Relaxed structures: BaMgBiF

In BaMgBiF, one Mg atom in 8 was replaced by Fe or Ag. All runs used one cell of 32 atoms, in which the atoms and the lattice relaxed.

BaMgBiF (P4/nmm), relaxed in r2SCAN:
{"group": "P4/nmm", "origin": 2, "cell": {"a": 4.677, "c": 9.845}, "sites": [["Ba", "2c", 0.25, 0.25, 0.3653], ["Bi", "2c", 0.25, 0.25, 0.8176], ["F", "2b", 0.25, 0.75, 0.5], ["Mg", "2a", 0.25, 0.75, 0]]}

BaMgBiF (P4/nmm), relaxed in PBEsol:
{"group": "P4/nmm", "origin": 2, "cell": {"a": 4.639, "c": 9.682}, "sites": [["Ba", "2c", 0.25, 0.25, 0.3653], ["Bi", "2c", 0.25, 0.25, 0.8127], ["F", "2b", 0.25, 0.75, 0.5], ["Mg", "2a", 0.25, 0.75, 0]]}

Fe substituting for Mg in BaMgBiF (P4/nmm), 1 in 8, spin-polarized, relaxed in r2SCAN:
{"group": "I-4m2", "cell": {"a": 9.314, "c": 19.681}, "sites": [["Ba", "8i", 0, 0.2498, 0.8178], ["Ba", "8i", 0, 0.2502, 0.3183], ["Bi", "8i", 0, 0.2426, 0.0894], ["Bi", "8i", 0, 0.2504, 0.5908], ["F", "2c", 0, 0.5, 0.25], ["F", "2d", 0, 0.5, 0.75], ["F", "4e", 0, 0, 0.2506], ["F", "8h", 0.2492, 0.2508, 0.25], ["Fe", "2a", 0, 0, 0], ["Mg", "2b", 0, 0, 0.5], ["Mg", "4f", 0, 0.5, 0.001], ["Mg", "8g", 0.2478, 0.2478, 0]]}

Fe substituting for Mg in BaMgBiF (P4/nmm), 1 in 8, spin-polarized, relaxed in PBEsol:
{"group": "I-4m2", "cell": {"a": 9.199, "c": 19.469}, "sites": [["Ba", "8i", 0, 0.2502, 0.8178], ["Ba", "8i", 0, 0.2505, 0.3188], ["Bi", "8i", 0, 0.2378, 0.0918], ["Bi", "8i", 0, 0.2512, 0.5925], ["F", "2c", 0, 0.5, 0.25], ["F", "2d", 0, 0.5, 0.75], ["F", "4e", 0, 0, 0.2512], ["F", "8h", 0.249, 0.251, 0.25], ["Fe", "2a", 0, 0, 0], ["Mg", "2b", 0, 0, 0.5], ["Mg", "4f", 0, 0.5, 0.0023], ["Mg", "8g", 0.2459, 0.2459, 0]]}

Ag substituting for Mg in BaMgBiF (P4/nmm), 1 in 8, spin-polarized, relaxed in r2SCAN:
{"group": "I-4m2", "cell": {"a": 9.27, "c": 19.966}, "sites": [["Ag", "2a", 0, 0, 0], ["Ba", "8i", 0, 0.2478, 0.3164], ["Ba", "8i", 0, 0.2516, 0.8191], ["Bi", "8i", 0, 0.2509, 0.0934], ["Bi", "8i", 0, 0.2511, 0.5894], ["F", "2c", 0, 0.5, 0.25], ["F", "2d", 0, 0.5, 0.75], ["F", "4e", 0, 0, 0.249], ["F", "8h", 0.2485, 0.2515, 0.75], ["Mg", "2b", 0, 0, 0.5], ["Mg", "4f", 0, 0.5, 0.001], ["Mg", "8g", 0.2435, 0.2435, 0]]}

Ag substituting for Mg in BaMgBiF (P4/nmm), 1 in 8, spin-polarized, relaxed in PBEsol:
{"group": "I-4m2", "cell": {"a": 9.179, "c": 19.675}, "sites": [["Ag", "2a", 0, 0, 0], ["Ba", "8i", 0, 0.2478, 0.3167], ["Ba", "8i", 0, 0.2516, 0.8193], ["Bi", "8i", 0, 0.2495, 0.0956], ["Bi", "8i", 0, 0.2514, 0.5915], ["F", "2c", 0, 0.5, 0.25], ["F", "2d", 0, 0.5, 0.75], ["F", "4e", 0, 0, 0.2493], ["F", "8h", 0.2487, 0.2513, 0.75], ["Mg", "2b", 0, 0, 0.5], ["Mg", "4f", 0, 0.5, 0.0018], ["Mg", "8g", 0.2425, 0.2425, 0]]}
